Relaxed structures from a DFT study of S on Mo's site at the 1/2⟨111⟩ screw dislocation in Mo (Im-3m)

They can include metastable forms and reference structures, such as a clean host or a free molecule. Learned potentials proposed many of the starting structures, and made any amorphous part.

The defect in the dipole's cell (Mo692S), relaxed in PBEsol with the first 504 atoms held:
693
Lattice="26.8772 -24.396 1.3538 26.8772 24.396 -1.3538 0 0 8.1315" pbc="T T T"
Mo 27.551 21.079 -1.038
Mo 37.763 12.198 -0.619
Mo 14.741 12.197 -0.55
Mo 18.612 9.994 -0.378
Mo 18.611 14.401 -0.379
Mo 33.944 14.419 -0.445
Mo 18.619 5.584 -0.28
Mo 22.465 7.778 -0.258
Mo 30.125 7.75 -0.296
Mo 26.304 9.98 -0.275
Mo 22.466 12.197 -0.3
Mo 30.128 12.197 -0.337
Mo 26.304 14.414 -0.275
Mo 22.464 16.616 -0.258
Mo 30.125 16.645 -0.294
Mo 26.291 5.543 -0.197
Mo 26.291 18.851 -0.195
Mo 30.104 21.093 -0.162
Mo 18.591 1.157 -0.052
Mo 9.552 3.385 -0.087
Mo 22.445 3.35 -0.132
Mo 26.25 1.105 -0.048
Mo 26.25 23.29 -0.046
Mo 9.573 7.785 0.066
Mo 18.54 -3.298 0.217
Mo 14.756 -1.093 0.219
Mo 13.46 5.582 0.335
Mo 13.452 9.99 0.295
Mo 36.489 14.414 0.348
Mo 4.481 -1.073 0.375
Mo 50.574 -1.123 0.409
Mo 14.707 -5.544 0.492
Mo 8.275 1.167 0.533
Mo 17.328 7.789 0.514
Mo 17.321 12.197 0.467
Mo 32.672 12.197 0.495
Mo 32.671 16.646 0.538
Mo 4.43 3.369 0.609
Mo 21.183 9.991 0.593
Mo 28.854 9.975 0.601
Mo 25.027 12.197 0.622
Mo 21.183 14.403 0.593
Mo 28.854 14.42 0.602
Mo 10.887 -7.77 0.749
Mo 13.476 1.164 0.683
Mo 17.332 3.379 0.684
Mo 28.844 5.531 0.683
Mo 21.181 5.573 0.682
Mo 25.023 7.767 0.661
Mo 25.022 16.627 0.661
Mo 21.18 18.821 0.681
Mo 28.843 18.864 0.685
Mo 10.882 -3.336 0.824
Mo 24.998 3.333 0.777
Mo 8.274 5.585 0.841
Mo 24.997 21.062 0.779
Mo 24.946 -1.106 0.948
Mo 21.143 1.14 0.86
Mo 7.066 -5.528 0.996
Mo 28.752 -3.35 1.032
Mo 17.288 -1.068 1.019
Mo 24.905 -18.852 1.096
Mo 24.905 -5.544 1.097
Mo 21.092 -3.304 1.065
Mo 12.16 3.405 1.129
Mo 12.16 7.783 1.13
Mo 32.578 -18.811 1.182
Mo 21.071 -16.646 1.194
Mo 28.732 -16.617 1.158
Mo 24.893 -14.415 1.175
Mo 21.069 -12.198 1.237
Mo 28.731 -12.198 1.2
Mo 24.893 -9.98 1.175
Mo 21.071 -7.75 1.196
Mo 28.732 -7.779 1.159
Mo 49.321 -3.351 1.222
Mo 7.031 -1.067 1.238
Mo 32.585 -14.402 1.279
Mo 17.252 -9.977 1.346
Mo 32.585 -9.994 1.279
Mo 17.254 -5.528 1.26
Mo 16.033 9.992 1.327
Mo 35.216 12.198 1.302
Mo 16.033 14.403 1.326
Mo 35.217 16.638 1.335
Mo 36.455 -12.198 1.45
Mo 13.438 -3.337 1.432
Mo 3.176 1.141 1.397
Mo 16.046 5.584 1.418
Mo 31.4 9.973 1.448
Mo 31.4 14.422 1.449
Mo 13.434 -12.198 1.52
Mo 13.433 -7.771 1.506
Mo 19.9 7.787 1.502
Mo 23.747 9.985 1.53
Mo 19.897 12.197 1.456
Mo 27.58 12.197 1.513
Mo 23.747 14.409 1.53
Mo 19.899 16.607 1.502
Mo 31.394 18.871 1.538
Mo 10.846 1.166 1.581
Mo 6.988 3.379 1.576
Mo 19.891 3.368 1.649
Mo 23.737 5.558 1.61
Mo 27.576 7.757 1.552
Mo 27.576 16.637 1.553
Mo 23.736 18.836 1.611
Mo 16.045 1.166 1.726
Mo 27.551 3.316 1.671
Mo 27.551 21.079 1.672
Mo 27.5 -23.273 1.845
Mo 9.613 -5.544 1.763
Mo 27.5 -1.123 1.845
Mo 23.697 1.122 1.766
Mo 23.645 -21.079 1.938
Mo 23.645 -3.317 1.94
Mo 19.838 -1.074 1.882
Mo 10.861 5.582 1.923
Mo 27.46 -18.837 2
Mo 27.46 -5.559 2.001
Mo 5.78 -3.297 2.04
Mo 9.564 -1.092 2.039
Mo 23.621 -16.638 2.058
Mo 31.297 -16.608 2.109
Mo 27.449 -14.409 2.081
Mo 23.616 -12.198 2.098
Mo 27.449 -9.986 2.081
Mo 23.62 -7.758 2.059
Mo 31.297 -7.788 2.109
Mo 19.802 -5.525 2.075
Mo 15.989 -3.308 2.129
Mo 37.763 12.198 2.091
Mo 19.796 -14.423 2.162
Mo 31.3 -12.198 2.155
Mo 19.796 -9.974 2.163
Mo 1.927 -1.089 2.201
Mo 14.747 7.785 2.193
Mo 14.741 12.197 2.161
Mo 35.164 -14.403 2.285
Mo 15.981 -12.198 2.309
Mo 35.163 -9.993 2.284
Mo 15.98 -7.759 2.277
Mo 51.823 1.105 2.303
Mo 5.729 1.157 2.31
Mo 14.768 3.384 2.347
Mo 18.612 9.994 2.332
Mo 18.611 14.401 2.332
Mo 33.944 14.419 2.266
Mo 18.619 5.584 2.431
Mo 30.125 7.75 2.415
Mo 26.304 9.98 2.436
Mo 22.466 12.197 2.411
Mo 30.128 12.197 2.373
Mo 26.304 14.414 2.436
Mo 30.125 16.645 2.417
Mo 39.037 -12.198 2.483
Mo 12.16 -9.986 2.483
Mo 12.16 -5.555 2.483
Mo 12.159 -1.109 2.486
Mo 26.291 5.543 2.514
Mo 22.465 7.778 2.452
Mo 22.464 16.616 2.452
Mo 26.291 18.851 2.515
Mo 30.104 21.093 2.549
Mo 9.552 3.385 2.624
Mo 22.445 3.35 2.579
Mo 26.25 1.105 2.663
Mo 18.591 1.157 2.659
Mo 26.25 23.29 2.665
Mo 26.199 -21.062 2.832
Mo 8.331 -3.307 2.838
Mo 26.198 -3.333 2.834
Mo 22.392 -1.089 2.766
Mo 9.573 7.785 2.777
Mo 22.353 -18.865 2.926
Mo 30.016 -18.822 2.929
Mo 26.174 -16.628 2.949
Mo 26.174 -7.768 2.95
Mo 30.016 -5.574 2.929
Mo 22.352 -5.531 2.928
Mo 18.54 -3.298 2.928
Mo 14.756 -1.093 2.93
Mo 22.342 -14.42 3.009
Mo 30.013 -14.404 3.018
Mo 26.17 -12.198 2.989
Mo 22.342 -9.975 3.01
Mo 30.013 -9.992 3.018
Mo 13.46 5.582 3.046
Mo 13.452 9.99 3.005
Mo 33.869 -16.606 3.099
Mo 18.525 -12.198 3.116
Mo 33.875 -12.198 3.144
Mo 18.525 -7.75 3.074
Mo 4.481 -1.073 3.086
Mo 50.574 -1.123 3.12
Mo 36.489 14.414 3.059
Mo 14.707 -5.544 3.203
Mo 8.275 1.167 3.243
Mo 17.328 7.789 3.224
Mo 17.321 12.197 3.178
Mo 32.672 12.197 3.205
Mo 32.671 16.646 3.249
Mo 37.745 -14.406 3.317
Mo 14.708 -9.982 3.263
Mo 4.43 3.369 3.32
Mo 21.183 9.991 3.303
Mo 28.854 9.975 3.312
Mo 25.027 12.197 3.332
Mo 21.183 14.403 3.303
Mo 28.854 14.42 3.313
Mo 13.476 1.164 3.394
Mo 17.332 3.379 3.394
Mo 28.844 5.531 3.393
Mo 21.181 5.573 3.393
Mo 25.023 7.767 3.371
Mo 25.022 16.627 3.372
Mo 21.18 18.821 3.392
Mo 28.844 18.864 3.396
Mo 10.887 -7.77 3.459
Mo 10.882 -3.336 3.535
Mo 24.998 3.333 3.488
Mo 24.997 21.062 3.489
Mo 21.143 1.14 3.571
Mo 8.274 5.585 3.552
Mo 28.753 -21.045 3.743
Mo 7.066 -5.528 3.707
Mo 28.752 -3.35 3.743
Mo 17.288 -1.068 3.73
Mo 24.946 -1.106 3.658
Mo 24.905 -18.852 3.806
Mo 24.905 -5.544 3.808
Mo 21.092 -3.304 3.775
Mo 12.16 3.405 3.839
Mo 12.16 7.783 3.84
Mo 32.578 -18.811 3.893
Mo 21.071 -16.646 3.905
Mo 28.732 -16.617 3.869
Mo 24.893 -14.415 3.885
Mo 21.069 -12.198 3.948
Mo 28.731 -12.198 3.911
Mo 24.893 -9.98 3.886
Mo 21.071 -7.75 3.906
Mo 28.732 -7.779 3.869
Mo 49.321 -3.351 3.932
Mo 7.031 -1.067 3.949
Mo 32.585 -14.402 3.989
Mo 32.585 -9.994 3.989
Mo 17.254 -5.528 3.97
Mo 16.033 9.992 4.037
Mo 35.216 12.198 4.013
Mo 16.033 14.403 4.036
Mo 35.217 16.638 4.045
Mo 17.253 -9.977 4.056
Mo 13.438 -3.337 4.143
Mo 3.176 1.141 4.108
Mo 16.046 5.584 4.129
Mo 13.434 -12.198 4.23
Mo 36.455 -12.198 4.161
Mo 13.433 -7.771 4.217
Mo 19.9 7.787 4.213
Mo 23.747 9.985 4.24
Mo 31.4 9.973 4.158
Mo 19.897 12.197 4.166
Mo 27.58 12.197 4.223
Mo 23.747 14.409 4.24
Mo 31.4 14.422 4.159
Mo 19.899 16.607 4.212
Mo 31.394 18.871 4.248
Mo 10.846 1.166 4.292
Mo 6.988 3.379 4.286
Mo 23.737 5.558 4.321
Mo 27.576 7.757 4.262
Mo 27.576 16.637 4.264
Mo 23.736 18.836 4.321
Mo 16.045 1.166 4.437
Mo 27.551 3.316 4.381
Mo 19.891 3.368 4.359
Mo 27.551 21.079 4.383
Mo 9.613 -5.544 4.473
Mo 23.697 1.122 4.476
Mo 27.5 -23.273 4.556
Mo 23.645 -21.079 4.649
Mo 19.838 -1.074 4.593
Mo 27.5 -1.123 4.556
Mo 10.861 5.582 4.634
Mo 27.46 -18.837 4.71
Mo 27.46 -5.559 4.711
Mo 23.645 -3.317 4.651
Mo 9.564 -1.092 4.749
Mo 23.621 -16.638 4.768
Mo 31.297 -16.608 4.82
Mo 27.449 -14.409 4.792
Mo 23.616 -12.198 4.809
Mo 27.449 -9.986 4.792
Mo 23.62 -7.758 4.77
Mo 31.297 -7.788 4.819
Mo 19.802 -5.525 4.785
Mo 5.78 -3.298 4.751
Mo 15.989 -3.308 4.839
Mo 37.763 12.198 4.802
Mo 19.796 -14.423 4.873
Mo 31.3 -12.198 4.865
Mo 19.796 -9.974 4.874
Mo 1.927 -1.089 4.911
Mo 14.747 7.785 4.903
Mo 14.741 12.197 4.871
Mo 35.164 -14.403 4.996
Mo 15.981 -12.198 5.019
Mo 35.163 -9.993 4.995
Mo 15.98 -7.759 4.987
Mo 51.823 1.105 5.013
Mo 5.729 1.157 5.021
Mo 18.612 9.994 5.043
Mo 18.611 14.401 5.042
Mo 33.944 14.419 4.976
Mo 14.768 3.384 5.058
Mo 18.619 5.584 5.141
Mo 30.125 7.75 5.125
Mo 26.304 9.98 5.146
Mo 22.466 12.197 5.121
Mo 30.128 12.197 5.084
Mo 26.304 14.414 5.146
Mo 30.125 16.645 5.127
Mo 39.037 -12.198 5.193
Mo 12.16 -9.986 5.193
Mo 12.16 -5.555 5.193
Mo 12.159 -1.109 5.196
Mo 26.291 5.543 5.224
Mo 22.465 7.778 5.163
Mo 22.464 16.616 5.163
Mo 26.291 18.851 5.226
Mo 9.552 3.385 5.334
Mo 22.445 3.35 5.289
Mo 30.104 21.093 5.259
Mo 26.25 1.105 5.373
Mo 18.591 1.157 5.369
Mo 26.25 23.29 5.375
Mo 26.199 -21.062 5.543
Mo 8.331 -3.307 5.549
Mo 26.198 -3.333 5.544
Mo 22.392 -1.089 5.476
Mo 9.573 7.785 5.487
Mo 22.353 -18.865 5.636
Mo 30.016 -18.822 5.64
Mo 30.016 -5.574 5.639
Mo 22.352 -5.531 5.639
Mo 18.54 -3.298 5.638
Mo 14.756 -1.093 5.64
Mo 26.174 -16.628 5.66
Mo 22.342 -14.42 5.719
Mo 30.013 -14.404 5.729
Mo 26.17 -12.198 5.7
Mo 22.342 -9.975 5.72
Mo 30.013 -9.992 5.729
Mo 26.174 -7.768 5.661
Mo 13.452 9.99 5.716
Mo 33.869 -16.606 5.809
Mo 18.525 -12.198 5.827
Mo 18.525 -7.75 5.785
Mo 4.481 -1.073 5.796
Mo 50.574 -1.123 5.83
Mo 13.46 5.582 5.756
Mo 36.489 14.414 5.769
Mo 33.875 -12.198 5.854
Mo 14.707 -5.544 5.913
Mo 17.328 7.789 5.935
Mo 17.321 12.197 5.888
Mo 32.672 12.197 5.916
Mo 37.745 -14.406 6.027
Mo 14.708 -9.982 5.973
Mo 8.275 1.167 5.954
Mo 4.43 3.369 6.03
Mo 21.183 9.991 6.014
Mo 28.854 9.975 6.022
Mo 25.027 12.197 6.043
Mo 21.183 14.403 6.014
Mo 28.854 14.42 6.024
Mo 32.671 16.646 5.96
Mo 13.476 1.164 6.105
Mo 17.332 3.379 6.105
Mo 28.844 5.531 6.104
Mo 21.181 5.573 6.103
Mo 25.023 7.767 6.082
Mo 25.022 16.627 6.083
Mo 21.18 18.821 6.103
Mo 28.844 18.864 6.107
Mo 10.887 -7.77 6.17
Mo 10.882 -3.336 6.245
Mo 24.998 3.333 6.198
Mo 24.997 21.062 6.2
Mo 21.143 1.14 6.281
Mo 8.274 5.585 6.262
Mo 7.066 -5.528 6.417
Mo 17.288 -1.068 6.44
Mo 24.946 -1.106 6.369
Mo 28.753 -21.045 6.454
Mo 24.905 -18.852 6.517
Mo 24.905 -5.544 6.518
Mo 28.752 -3.35 6.453
Mo 21.092 -3.304 6.486
Mo 32.578 -18.811 6.603
Mo 21.071 -16.646 6.615
Mo 28.732 -16.617 6.579
Mo 24.893 -14.415 6.596
Mo 28.731 -12.198 6.621
Mo 24.893 -9.98 6.596
Mo 21.071 -7.75 6.617
Mo 28.732 -7.779 6.58
Mo 49.321 -3.351 6.643
Mo 12.16 3.405 6.55
Mo 12.16 7.783 6.551
Mo 32.585 -14.402 6.7
Mo 21.069 -12.198 6.658
Mo 32.585 -9.994 6.7
Mo 17.254 -5.528 6.681
Mo 7.031 -1.067 6.659
Mo 16.033 9.992 6.748
Mo 35.216 12.198 6.724
Mo 16.033 14.403 6.747
Mo 17.253 -9.977 6.767
Mo 3.176 1.141 6.819
Mo 16.046 5.584 6.839
Mo 35.217 16.638 6.756
Mo 13.434 -12.198 6.941
Mo 36.455 -12.198 6.871
Mo 13.433 -7.771 6.927
Mo 13.438 -3.337 6.854
Mo 19.9 7.787 6.924
Mo 31.4 9.973 6.869
Mo 19.897 12.197 6.877
Mo 27.58 12.197 6.934
Mo 31.4 14.422 6.87
Mo 19.899 16.607 6.923
Mo 10.846 1.166 7.003
Mo 6.988 3.379 6.997
Mo 23.737 5.558 7.032
Mo 27.576 7.757 6.973
Mo 23.747 9.985 6.951
Mo 23.747 14.409 6.951
Mo 27.576 16.637 6.974
Mo 23.736 18.836 7.032
Mo 31.394 18.871 6.959
Mo 16.045 1.166 7.148
Mo 27.551 3.316 7.092
Mo 19.891 3.368 7.07
Mo 9.613 -5.544 7.184
Mo 23.697 1.122 7.187
Mo 27.5 -23.273 7.266
Mo 19.838 -1.074 7.304
Mo 27.5 -1.123 7.266
Mo 10.861 5.582 7.345
Mo 23.645 -21.079 7.359
Mo 27.46 -18.837 7.421
Mo 27.46 -5.559 7.421
Mo 23.645 -3.317 7.361
Mo 23.621 -16.638 7.479
Mo 31.297 -16.608 7.53
Mo 27.449 -14.409 7.502
Mo 23.616 -12.198 7.519
Mo 27.449 -9.986 7.502
Mo 23.62 -7.758 7.48
Mo 31.297 -7.788 7.529
Mo 19.802 -5.525 7.496
Mo 5.78 -3.297 7.462
Mo 15.989 -3.308 7.55
Mo 9.564 -1.092 7.46
Mo 19.796 -14.423 7.583
Mo 31.3 -12.198 7.575
Mo 19.796 -9.974 7.584
Mo 1.927 -1.089 7.622
Mo 14.747 7.785 7.614
Mo 35.164 -14.403 7.705
Mo 15.981 -12.198 7.729
Mo 35.163 -9.993 7.705
Mo 15.98 -7.759 7.698
Mo 51.823 1.105 7.724
Mo 5.729 1.157 7.732
Mo 14.768 3.384 7.769
Mo 39.037 -12.198 7.903
Mo 12.16 -9.986 7.904
Mo 12.16 -5.555 7.904
Mo 12.159 -1.109 7.907
Mo 22.392 -1.089 8.187
Mo 26.199 -21.062 8.253
Mo 22.353 -18.865 8.346
Mo 30.016 -5.574 8.349
Mo 22.352 -5.531 8.349
Mo 8.33 -3.307 8.26
Mo 26.198 -3.333 8.254
Mo 30.016 -18.822 8.35
Mo 26.174 -16.628 8.37
Mo 22.342 -14.42 8.429
Mo 30.013 -14.404 8.439
Mo 26.17 -12.198 8.41
Mo 22.342 -9.975 8.43
Mo 30.013 -9.992 8.439
Mo 26.174 -7.768 8.371
Mo 33.869 -16.606 8.519
Mo 18.525 -12.198 8.537
Mo 18.525 -7.75 8.495
Mo 33.875 -12.198 8.564
Mo 37.745 -14.406 8.737
Mo 14.708 -9.982 8.684
Mo 28.753 -21.045 9.164
Mo 33.945 9.974 -0.441
Mo 30.105 3.302 -0.157
Mo 44.129 5.521 -0.108
Mo 40.276 3.263 0.093
Mo 40.309 7.764 0.15
Mo 33.868 -3.374 0.236
Mo 46.767 -3.369 0.282
Mo 42.922 -1.164 0.33
Mo 37.783 -1.108 0.301
Mo 36.493 5.532 0.429
Mo 36.49 9.978 0.351
Mo 46.715 1.072 0.513
Mo 32.674 7.748 0.542
Mo 37.745 -9.988 0.606
Mo 37.739 -5.572 0.572
Mo 32.656 3.293 0.702
Mo 42.864 3.297 0.736
Mo 46.677 5.523 0.712
Mo 41.621 -7.781 0.83
Mo 36.515 1.095 0.777
Mo 28.804 1.088 0.851
Mo 42.852 7.749 0.913
Mo 41.633 -3.36 0.973
Mo 32.612 -1.158 0.973
Mo 45.493 -5.584 1.065
Mo 39.037 5.549 1.131
Mo 39.037 9.982 1.129
Mo 32.581 -5.583 1.187
S 39.037 1.274 1.155
Mo 17.251 -14.422 1.343
Mo 36.439 -3.361 1.278
Mo 45.462 -1.157 1.278
Mo 35.222 7.75 1.344
Mo 36.453 -7.781 1.423
Mo 49.27 1.088 1.404
Mo 41.572 1.09 1.456
Mo 35.212 3.297 1.513
Mo 31.397 5.522 1.543
Mo 40.329 -9.988 1.647
Mo 45.418 3.293 1.551
Mo 40.334 -5.572 1.68
Mo 31.36 1.072 1.74
Mo 41.579 5.53 1.832
Mo 44.202 -7.787 1.862
Mo 35.152 -1.164 1.92
Mo 41.584 9.978 1.907
Mo 31.306 -3.368 1.971
Mo 44.205 -3.374 2.016
Mo 40.292 -1.095 1.962
Mo 37.766 7.764 2.11
Mo 35.155 -5.58 2.206
Mo 48.021 -1.143 2.205
Mo 37.796 3.258 2.175
Mo 44.149 1.067 2.33
Mo 33.945 9.975 2.268
Mo 47.969 3.302 2.411
Mo 33.944 5.521 2.364
Mo 39.037 -7.778 2.482
Mo 39.041 -3.384 2.484
Mo 33.899 1.064 2.619
Mo 30.105 3.303 2.553
Mo 44.128 5.523 2.601
Mo 42.916 -5.578 2.755
Mo 30.054 -1.141 2.758
Mo 40.334 3.351 2.811
Mo 33.866 -3.379 2.943
Mo 40.31 7.762 2.861
Mo 46.765 -3.368 2.992
Mo 37.687 -1.196 3.023
Mo 42.895 -1.153 3.023
Mo 18.523 -16.649 3.067
Mo 33.871 -7.787 3.101
Mo 36.489 5.529 3.131
Mo 36.491 9.978 3.062
Mo 46.719 1.072 3.22
Mo 37.745 -9.988 3.317
Mo 37.738 -5.571 3.276
Mo 32.674 7.748 3.252
Mo 32.653 3.295 3.412
Mo 46.679 5.523 3.422
Mo 41.622 -7.782 3.54
Mo 36.381 1.055 3.507
Mo 42.875 3.302 3.454
Mo 28.803 1.088 3.56
Mo 42.853 7.75 3.626
Mo 41.629 -3.361 3.663
Mo 32.601 -1.158 3.683
Mo 45.492 -5.582 3.775
Mo 39.025 5.536 3.839
Mo 39.038 9.982 3.84
Mo 32.581 -5.582 3.898
Mo 38.979 1.105 3.869
Mo 36.437 -3.374 3.996
Mo 45.468 -1.155 3.981
Mo 17.251 -14.423 4.052
Mo 36.451 -7.782 4.134
Mo 49.269 1.087 4.114
Mo 35.218 7.756 4.053
Mo 41.63 1.079 4.195
Mo 35.203 3.303 4.219
Mo 45.415 3.29 4.261
Mo 31.395 5.524 4.254
Mo 40.328 -9.989 4.358
Mo 40.335 -5.575 4.391
Mo 31.357 1.071 4.456
Mo 41.576 5.531 4.546
Mo 44.202 -7.787 4.572
Mo 35.133 -1.182 4.649
Mo 41.583 9.978 4.617
Mo 31.31 -3.366 4.683
Mo 44.201 -3.374 4.722
Mo 40.341 -1.161 4.673
Mo 37.764 7.757 4.818
Mo 35.156 -5.58 4.918
Mo 48.022 -1.144 4.916
Mo 37.757 3.318 4.895
Mo 44.173 1.058 5.041
Mo 33.946 9.974 4.979
Mo 47.97 3.302 5.121
Mo 33.947 5.524 5.075
Mo 39.037 -7.778 5.191
Mo 39.038 -3.398 5.191
Mo 33.905 1.059 5.341
Mo 30.104 3.303 5.264
Mo 44.126 5.523 5.312
Mo 42.917 -5.58 5.465
Mo 30.052 -1.142 5.469
Mo 40.314 3.313 5.503
Mo 40.31 7.756 5.572
Mo 33.873 -3.374 5.662
Mo 46.764 -3.367 5.701
Mo 37.737 -1.173 5.719
Mo 42.942 -1.181 5.732
Mo 18.523 -16.649 5.778
Mo 33.871 -7.787 5.811
Mo 36.497 5.533 5.843
Mo 36.491 9.978 5.773
Mo 46.717 1.071 5.929
Mo 37.745 -9.989 6.027
Mo 37.738 -5.575 5.991
Mo 32.674 7.748 5.964
Mo 32.659 3.291 6.124
Mo 46.679 5.523 6.133
Mo 36.448 1.081 6.173
Mo 42.87 3.302 6.165
Mo 41.623 -7.783 6.25
Mo 28.805 1.087 6.272
Mo 42.855 7.755 6.336
Mo 41.638 -3.375 6.387
Mo 32.607 -1.154 6.402
Mo 45.492 -5.583 6.485
Mo 39.037 9.982 6.55
Mo 32.581 -5.581 6.608
Mo 39.058 1.104 6.601
Mo 39.049 5.54 6.554
Mo 36.444 -3.364 6.721
Mo 45.473 -1.159 6.7
Mo 17.251 -14.422 6.763
Mo 36.452 -7.782 6.844
Mo 49.271 1.088 6.826
Mo 35.221 7.751 6.763
Mo 41.687 1.053 6.864
Mo 35.199 3.302 6.929
Mo 45.42 3.294 6.972
Mo 31.395 5.523 6.965
Mo 40.328 -9.988 7.068
Mo 40.335 -5.572 7.107
Mo 31.356 1.072 7.164
Mo 44.202 -7.788 7.282
Mo 41.583 5.528 7.258
Mo 41.583 9.977 7.327
Mo 31.308 -3.368 7.392
Mo 44.206 -3.38 7.441
Mo 40.389 -1.197 7.362
Mo 35.181 -1.15 7.358
Mo 37.765 7.762 7.53
Mo 35.156 -5.578 7.627
Mo 48.021 -1.142 7.627
Mo 37.736 3.36 7.583
Mo 44.174 1.063 7.76
Mo 47.969 3.302 7.832
Mo 33.944 5.523 7.787
Mo 39.037 -7.778 7.902
Mo 39.032 -3.387 7.897
Mo 33.925 1.068 8.051
Mo 42.919 -5.58 8.178
Mo 30.054 -1.142 8.18
Mo 18.522 -16.649 8.489
Mo 33.872 -7.786 8.522
